Relaxed structures from a DFT study of one Rh atom on free-standing monolayer 1H-MoS2 with one Mo vacancy

They can include metastable forms and reference structures, such as a clean host or a free molecule. Learned potentials proposed many of the starting structures, and made any amorphous part.

A slab (Mo26RhS54, net moment 3 μB), relaxed in r2SCAN+rVV10:
81
Lattice="14.2758 8.2421 0 -14.2758 8.2421 0 0 0 17" pbc="T T F"
S -0.036 2.104 6.735
S 1.59 4.641 6.929
S -1.62 4.674 6.913
S 11.073 10.059 6.931
S -4.773 4.592 6.96
S 4.752 4.564 6.966
S -9.513 7.296 7.013
S -6.347 7.332 6.982
S 3.17 7.338 6.978
S 6.341 7.313 6.981
S 9.512 7.309 6.988
S -3.182 7.366 6.972
S -0.005 7.373 6.965
S -11.136 10.02 6.955
S -7.942 10.065 6.977
S -4.76 10.092 6.991
S -1.581 10.102 7.006
S 1.582 10.087 7.01
S 4.76 10.061 6.995
S 7.918 10.06 6.975
S -6.342 12.818 6.989
S -3.151 12.843 7.019
S 3.188 12.793 7.027
S 6.344 12.809 6.991
S 12.75 7.395 7.116
S 0.013 12.839 7.068
S 1.599 15.516 7.101
Mo -1.612 2.809 8.401
Mo 1.522 2.766 8.41
Mo 4.729 2.73 8.517
Mo -4.764 2.755 8.51
Mo -6.343 5.494 8.535
Mo -3.188 5.527 8.514
Mo -0.013 5.527 8.489
Mo 3.168 5.497 8.518
Mo 6.335 5.481 8.535
Mo -7.926 8.241 8.544
Mo 1.583 8.244 8.544
Mo 4.76 8.227 8.542
Mo 7.925 8.231 8.54
Mo -4.763 8.255 8.539
Mo -1.593 8.257 8.541
Mo 11.06 8.259 8.549
Mo -6.36 10.989 8.542
Mo 6.352 10.976 8.546
Mo 9.512 5.491 8.559
Mo -11.099 8.189 8.575
Mo -3.178 10.997 8.562
Mo 0.002 10.985 8.586
Mo 3.188 10.96 8.572
Mo -1.604 13.742 8.616
Mo 1.655 13.685 8.639
Mo 4.782 13.706 8.572
Rh 0.131 16.09 8.803
S -0.038 1.759 9.886
S 3.092 1.843 10.046
S -3.146 1.871 10.041
S -1.588 4.58 10.031
S 1.555 4.555 10.026
S -7.898 4.56 10.111
S -4.751 4.581 10.078
S 4.735 4.558 10.079
S 7.911 4.572 10.101
S -9.478 7.315 10.116
S -6.338 7.326 10.096
S -3.178 7.333 10.092
S -0.008 7.319 10.086
S 3.166 7.306 10.093
S 6.34 7.307 10.096
S 9.498 7.329 10.114
S 1.592 10.048 10.126
S 4.782 10.04 10.112
S -7.962 10.077 10.09
S -4.777 10.076 10.104
S -1.599 10.065 10.12
S 7.948 10.069 10.088
S -3.201 12.808 10.138
S 12.626 7.309 10.185
S 0 12.793 10.165
S 3.244 12.75 10.16
S 1.756 15.453 10.265

A slab (Mo26RhS54, net moment 1 μB), relaxed in r2SCAN+rVV10:
81
Lattice="14.2758 8.2421 0 -14.2758 8.2421 0 0 0 17" pbc="T T F"
S -4.753 4.569 6.496
S -1.58 4.574 6.514
S 1.579 4.573 6.515
S 4.752 4.569 6.498
S -9.52 7.316 6.512
S -6.344 7.317 6.488
S -3.17 7.324 6.489
S -0.001 7.32 6.499
S 3.168 7.323 6.49
S 6.342 7.316 6.489
S 9.518 7.314 6.514
S -11.127 10.056 6.525
S -7.939 10.067 6.497
S -4.763 10.07 6.49
S -1.586 10.075 6.497
S 1.583 10.075 6.496
S 4.761 10.068 6.488
S 7.937 10.065 6.496
S 11.126 10.054 6.524
S -6.346 12.816 6.5
S -3.178 12.82 6.515
S -0.002 12.843 6.523
S 3.176 12.82 6.512
S 6.344 12.815 6.497
S -0.001 1.769 6.661
S -1.542 15.59 6.66
S 1.539 15.591 6.658
Mo -6.341 5.487 8.048
Mo -4.759 8.237 8.044
Mo 4.757 8.236 8.044
Mo 6.347 10.981 8.048
Mo -1.603 2.767 8.088
Mo 1.602 2.766 8.09
Mo -3.178 5.503 8.056
Mo -0.001 5.501 8.069
Mo 3.176 5.502 8.057
Mo 6.34 5.487 8.051
Mo -11.073 8.239 8.088
Mo -7.917 8.234 8.055
Mo -1.587 8.241 8.05
Mo 1.586 8.241 8.05
Mo 7.916 8.234 8.056
Mo 11.072 8.238 8.088
Mo -9.517 10.984 8.063
Mo -6.349 10.981 8.051
Mo -3.182 10.973 8.057
Mo -0.001 10.985 8.062
Mo 3.181 10.973 8.054
Mo 9.516 10.984 8.061
Mo -4.771 13.725 8.069
Mo -1.602 13.706 8.087
Mo 1.601 13.706 8.085
Mo 4.769 13.725 8.066
S -4.763 4.58 9.609
S -1.603 4.615 9.631
S 1.601 4.615 9.632
S 4.76 4.58 9.611
S -9.472 7.313 9.629
S -6.334 7.317 9.606
S -3.177 7.333 9.607
S -0.001 7.337 9.613
S 3.174 7.333 9.607
S 6.331 7.318 9.607
S 9.471 7.314 9.631
S -11.087 10.077 9.635
S -7.924 10.066 9.61
S -4.768 10.059 9.607
S -1.591 10.063 9.61
S 1.59 10.063 9.61
S 4.766 10.06 9.606
S 7.923 10.068 9.609
S 11.086 10.077 9.633
S -6.36 12.807 9.614
S -3.202 12.781 9.631
S 0 12.8 9.631
S 3.2 12.781 9.628
S 6.358 12.807 9.611
S -0.001 2.03 9.779
S -1.767 15.46 9.78
S 1.764 15.461 9.777
Rh -0.001 16.477 10.512
